Relaxed structures: amorphous Co85Zr15

A learned potential made each cell by melting and quenching, and DFT then relaxed it at 0 K.

A cell of the glass, with its volume free (Co84Zr15), relaxed in r2SCAN:
99
Lattice="10.75 0 0 0 10.75 0 0 0 10.75" pbc="T T T"
Co 2.014 2.396 0.229
Zr 7.215 9.023 0.427
Co 3.595 4.071 0.485
Zr 1.697 10.476 0.552
Co 4.51 9.95 0.664
Co 6.52 0.846 0.782
Zr 6.165 3.471 0.778
Co 8.502 4.841 0.753
Co 8.923 0.678 0.94
Co 9.136 7.147 0.866
Co 2.699 6.3 1.141
Zr 10.437 3.026 1.355
Co 4.992 7.656 1.432
Co 4.147 1.333 1.583
Co 0.118 5.737 1.617
Co 6.8 6.264 1.629
Co 0.994 8.15 1.646
Co 9.618 9.495 2.019
Co 1.949 4.278 2.308
Co 1.983 1.602 2.386
Co 8.063 2.547 2.569
Co 3.201 8.437 2.604
Co 4.016 3.295 2.796
Co 5.555 9.699 2.805
Co 7.646 0.025 2.855
Co 4.124 5.671 2.878
Co 7.756 8.206 2.879
Co 5.913 1.884 2.999
Co 9.892 1.006 3.129
Co 10.044 7.444 3.081
Co 6.157 4.5 3.165
Co 3.493 10.688 3.342
Co 1.796 6.595 3.417
Zr 8.553 5.3 3.487
Zr 1.01 9.948 3.641
Co 5.814 7.246 3.73
Co 0.755 2.669 3.932
Co 0.287 4.963 4.108
Co 9.261 9.556 4.376
Co 2.931 2.037 4.507
Co 2.614 4.426 4.619
Co 9.404 3.059 4.737
Co 7.101 3.155 4.911
Co 4.413 8.973 4.897
Co 6.903 9.531 4.851
Co 8.079 0.97 4.973
Co 4.798 3.84 5.01
Co 8.225 7.412 5.138
Co 2.293 8.187 5.07
Zr 5.342 0.935 5.233
Co 4.035 6.412 5.206
Co 10.619 7.455 5.181
Co 6.42 5.576 5.329
Co 10.43 0.904 5.419
Co 1.562 6.06 5.906
Co 6.062 7.799 6.149
Co 10.014 5.367 6.284
Co 0.61 9.354 6.283
Zr 2.577 0.071 6.357
Zr 0.946 3.245 6.56
Co 3.538 2.691 6.719
Co 7.938 4.545 6.704
Co 5.999 3.071 7.036
Zr 8.932 9.614 6.961
Co 3.335 4.947 7.05
Co 4.981 9.573 7.226
Co 6.806 0.336 7.318
Co 8.194 6.799 7.337
Zr 8.706 2.191 7.524
Co 10.675 7.354 7.546
Co 0.161 0.762 7.585
Zr 2.868 7.788 7.635
Co 4.606 1.148 7.905
Zr 5.585 5.97 7.864
Co 1.222 5.358 8.177
Co 6.863 8.599 8.33
Co 0.925 9.567 8.681
Co 2.087 1.214 8.807
Co 2.607 3.497 8.896
Co 4.819 3.673 9.031
Co 7.146 4.243 9.08
Zr 9.573 5.032 9.127
Co 3.419 10.058 9.104
Co 6.49 1.906 9.208
Co 0.309 2.914 9.233
Co 9.033 8.044 9.169
Co 8.17 0.108 9.398
Co 5.731 10.435 9.424
Co 3.225 5.803 9.477
Co 5.007 8.053 9.596
Co 10.351 0.88 9.808
Co 7.353 6.55 9.952
Co 4.155 1.583 10.12
Zr 0.755 7.253 10.064
Co 8.469 2.555 10.342
Co 1.359 4.664 10.584
Co 10.056 9.461 10.582
Co 5.186 5.847 10.68
Co 3.02 8.225 10.659

A cell of the glass, with its volume free (Co86Zr15), relaxed in r2SCAN:
101
Lattice="10.8073 0 0 0 10.8073 0 0 0 10.8073" pbc="T T T"
Co 5.817 0.482 0.156
Co 10.014 6.452 0.163
Co 3.834 7.22 0.227
Co 2.113 9.021 0.19
Co 10.558 9.146 0.21
Co 0.702 4.489 0.292
Zr 5.889 4.516 0.333
Co 7.864 2.358 0.462
Co 4.461 9.375 0.652
Co 8.43 8.115 0.76
Co 9.811 0.832 0.895
Co 3.217 0.864 0.89
Co 1.532 6.735 0.87
Co 6.158 7.129 1.02
Co 3.276 3.387 1.152
Co 8.072 5.546 1.438
Co 1.125 2.166 1.467
Co 5.194 2.082 1.686
Co 6.613 9.516 1.794
Co 3.926 5.662 1.871
Co 9.11 9.874 2.12
Co 7.381 0.94 2.179
Zr 9.656 3.301 2.161
Co 10.382 5.871 2.394
Co 0.072 8.165 2.361
Co 2.918 8.729 2.392
Co 1.607 4.229 2.487
Zr 1.178 10.592 2.485
Co 6.882 3.409 2.583
Co 4.547 10.634 2.62
Co 4.959 7.841 2.88
Co 6.111 5.699 2.984
Co 2.951 1.909 3.116
Co 4.458 3.836 3.267
Zr 8 7.692 3.323
Co 9.819 1.011 3.49
Zr 2.09 6.575 3.451
Co 8.548 4.955 3.728
Co 0.777 2.45 4.082
Co 7.87 10.516 4.085
Co 7.938 2.205 4.311
Co 5.839 9.441 4.322
Co 10.048 9.505 4.331
Zr 5.433 1.492 4.434
Co 0.18 4.805 4.479
Co 10.323 7.077 4.574
Co 1.47 8.841 4.629
Co 2.453 4.133 4.723
Co 4.303 5.718 4.739
Co 3.344 10.452 4.731
Co 6.471 4.28 4.751
Co 3.747 8.082 4.939
Co 0.958 0.316 5.046
Co 6.058 7.224 5.246
Co 9.561 3.291 5.434
Co 2.873 1.923 5.465
Co 7.945 8.768 5.838
Co 4.44 3.62 5.976
Co 1.77 6.689 5.971
Zr 8.463 5.823 6.074
Co 7.003 0.256 6.221
Zr 9.59 0.811 6.378
Co 0.912 2.965 6.469
Co 5.807 5.494 6.749
Zr 7.036 2.81 6.834
Co 0.146 5.296 6.766
Zr 10.411 8.47 6.846
Zr 5.133 9.324 6.828
Co 2.437 8.856 6.891
Co 2.167 0.362 6.991
Co 4.659 1.288 7.067
Co 2.571 4.776 7.061
Co 3.883 6.76 7.079
Co 9.484 3.484 7.847
Co 7.385 7.397 7.773
Co 2.907 2.618 7.916
Co 8.048 9.858 7.974
Co 4.936 3.948 8.279
Co 0.658 1.474 8.405
Co 7.304 4.866 8.494
Co 9.505 5.937 8.548
Co 6.344 0.545 8.604
Co 0.808 4.029 8.691
Co 1.224 9.643 8.713
Co 8.615 1.567 9.049
Co 5.386 6.374 8.964
Zr 1.158 6.987 9.02
Co 3.589 8.141 8.957
Co 9.981 10.538 9.142
Zr 3.553 10.785 9.241
Co 9.227 8.245 9.301
Co 6.61 2.739 9.397
Zr 3.113 4.929 9.83
Zr 6.264 8.773 9.758
Co 4.46 2.354 10.034
Co 2.061 2.45 10.114
Co 7.708 6.453 10.061
Co 8.899 4.29 10.18
Co 10.417 2.511 10.257
Co 1.044 0.394 10.576
Co 8.057 10.483 10.661

A cell of the glass, with its volume free (Co84Zr15), relaxed in r2SCAN:
99
Lattice="10.7506 0 0 0 10.7506 0 0 0 10.7506" pbc="T T T"
Co 7.221 8.086 0.058
Zr 0.246 10.659 0.143
Co 9.38 6.962 0.237
Co 6.73 1.508 0.536
Zr 10.279 4.637 0.473
Co 2.926 5.796 0.461
Co 2.974 9.729 0.837
Co 7.512 5.59 0.915
Co 6.082 3.808 1.286
Co 4.45 2.081 1.398
Co 5.101 8.369 1.618
Co 8.732 0.717 1.7
Co 10.573 2.177 1.688
Co 8.34 3.226 1.74
Co 7.053 9.877 1.729
Zr 2.121 3.615 1.907
Co 2.958 7.607 1.866
Co 0.75 6.534 1.982
Co 4.873 0.009 2.094
Co 2.017 0.766 2.137
Co 4.923 5.865 2.079
Zr 9.391 8.537 2.207
Co 1.186 9.164 2.279
Co 6.945 7.252 2.441
Co 8.957 5.862 2.708
Co 4.559 3.73 3.036
Co 10.578 0.176 3.068
Co 10.305 4.049 3.22
Zr 6.596 1.62 3.254
Co 2.751 5.76 3.25
Co 3.505 9.582 3.285
Co 6.909 4.612 3.474
Co 9.128 1.974 3.802
Co 6.243 9.205 3.786
Co 0.793 2.131 3.918
Co 4.435 7.471 3.918
Co 2.003 7.976 4.033
Co 8.386 10.276 4.087
Zr 3.353 1.801 4.219
Zr 0.171 6.304 4.522
Co 10.484 9.025 4.622
Co 1.737 10.435 4.552
Co 1.876 4.151 4.72
Co 4.54 5.174 4.738
Co 6.463 6.697 4.651
Co 8.398 7.886 4.707
Co 4.923 10.722 5.01
Co 8.551 5.443 5.105
Co 5.473 2.888 5.243
Co 7.848 3.153 5.441
Co 10.152 3.431 5.533
Co 2.712 6.489 5.731
Co 3.644 8.868 5.658
Zr 10.346 0.622 5.957
Co 6.403 4.91 6.127
Co 6.178 8.757 6.107
Co 1.322 8.551 6.217
Zr 7.078 0.583 6.313
Co 1.635 2.227 6.307
Co 4.879 6.824 6.559
Co 8.879 9.184 6.613
Co 0.675 4.921 6.683
Co 4.238 1.516 6.835
Co 9.94 7.111 6.84
Co 2.467 10.684 6.829
Zr 3.436 4.196 7.007
Co 7.501 7.02 6.995
Co 8.577 4.801 7.372
Co 4.879 10.089 7.546
Co 8.49 2.306 7.551
Co 6.163 3.025 7.564
Co 1.474 6.695 7.784
Co 3.197 8.324 7.894
Co 0.511 9.205 8.185
Zr 10.664 3.137 8.307
Co 5.858 5.358 8.295
Co 9.319 0.095 8.406
Co 7.283 9.32 8.383
Co 0.845 0.721 8.478
Co 2.655 2.165 8.52
Co 5.57 7.783 8.606
Co 10.155 5.875 8.808
Co 3.627 6.192 8.806
Co 7.153 0.983 8.961
Co 9.304 8.319 9.031
Co 4.887 1.556 9.06
Co 2.725 10.162 9.205
Co 7.801 6.362 9.279
Co 1.722 4.738 9.404
Zr 7.491 3.681 9.736
Zr 4.22 3.822 10.14
Zr 5.378 10.099 10.25
Co 9.25 1.816 10.302
Zr 1.194 7.6 10.317
Co 3.799 7.972 10.303
Co 1.171 2.492 10.471
Co 8.266 10.197 10.459
Co 5.546 6.3 10.601
Co 3.017 1.169 10.711

A cell of the glass, with its volume free (Co86Zr15), relaxed in r2SCAN:
101
Lattice="10.822 0 0 0 10.822 0 0 0 10.822" pbc="T T T"
Zr 5.426 8.476 0.144
Co 8.573 2.988 0.15
Co 9.17 9.322 0.249
Co 0.776 7.694 0.597
Co 2.559 1.572 0.889
Co 6.184 3.9 1.009
Co 2.126 5.74 1.031
Co 6.804 6.269 0.953
Co 9.302 6.918 1.002
Zr 0.624 10.366 0.978
Co 3.192 9.901 1.141
Co 7.179 10.589 1.263
Co 3.853 3.574 1.388
Co 9.233 1.172 1.624
Co 1.529 3.62 1.683
Co 8.522 4.882 1.77
Co 3.31 7.543 1.758
Co 7.624 8.391 1.846
Zr 5.004 1.281 1.954
Co 10.117 3.335 2.066
Co 7.547 2.627 2.455
Co 5.474 7.095 2.538
Co 10.15 8.432 2.619
Co 0.746 1.566 2.673
Zr 0.356 6.071 2.941
Co 1.809 8.754 2.93
Co 2.545 0.207 3.09
Co 8.836 10.269 3.058
Co 6.596 4.988 3.214
Co 2.86 2.522 3.336
Zr 3.56 5.23 3.38
Co 8.243 6.81 3.516
Zr 4.748 9.383 3.493
Co 5.202 3.069 3.718
Co 9.095 4.463 3.928
Co 0.262 10.299 3.989
Co 6.794 0.834 4.072
Co 0.938 3.756 4.057
Co 7.203 9.03 4.067
Zr 9.615 1.887 4.31
Co 3.177 7.491 4.53
Co 4.3 0.942 4.605
Co 5.773 6.848 4.74
Co 7.276 3.182 4.789
Co 0.882 7.993 4.943
Co 9.502 8.337 4.958
Co 2.587 9.757 5.109
Co 7.628 5.491 5.414
Co 5.439 4.552 5.492
Co 10.068 5.956 5.482
Co 8.848 10.457 5.523
Zr 1.68 1.342 5.63
Co 3.231 3.64 5.562
Co 1.628 5.816 5.632
Co 7.519 7.902 6.065
Co 5.357 2.26 6.19
Co 0.778 3.672 6.331
Co 3.825 6.027 6.293
Co 4.824 8.293 6.29
Co 7.886 1.642 6.354
Co 9.275 3.771 6.35
Co 0.269 9.996 6.528
Zr 6.288 10.407 6.486
Co 3.745 0.133 6.802
Co 10.113 1.4 6.982
Co 6.018 6.192 7.062
Co 7.01 3.769 7.197
Co 10.724 7.541 7.224
Zr 2.349 8.309 7.327
Co 3.173 2.541 7.67
Zr 8.552 5.998 7.847
Co 2.522 4.894 7.915
Co 0.262 5.333 7.882
Co 4.791 4.261 8.035
Zr 8.939 9.426 8.082
Co 6.454 8.19 8.264
Co 5.311 1.331 8.402
Co 0.811 2.811 8.447
Co 4.292 7.038 8.46
Co 7.681 1.562 8.562
Co 4.554 9.569 8.553
Co 9.287 3.293 8.739
Co 10.723 0.454 8.94
Zr 2.439 0.547 9.187
Co 0.654 9.069 9.233
Co 6.282 5.96 9.352
Co 1.678 6.577 9.412
Co 6.667 3.628 9.459
Co 6.812 10.308 9.508
Co 10.083 7.252 9.589
Co 2.365 3.552 10.087
Co 7.811 7.703 10.084
Co 2.829 8.631 10.05
Co 4.504 2.595 10.169
Co 8.942 0.672 10.271
Co 8.281 5.254 10.283
Co 4.678 0.155 10.478
Zr 10.781 4.798 10.588
Zr 4.155 5.536 10.564
Co 6.668 1.622 10.749
Co 0.236 2.089 10.797
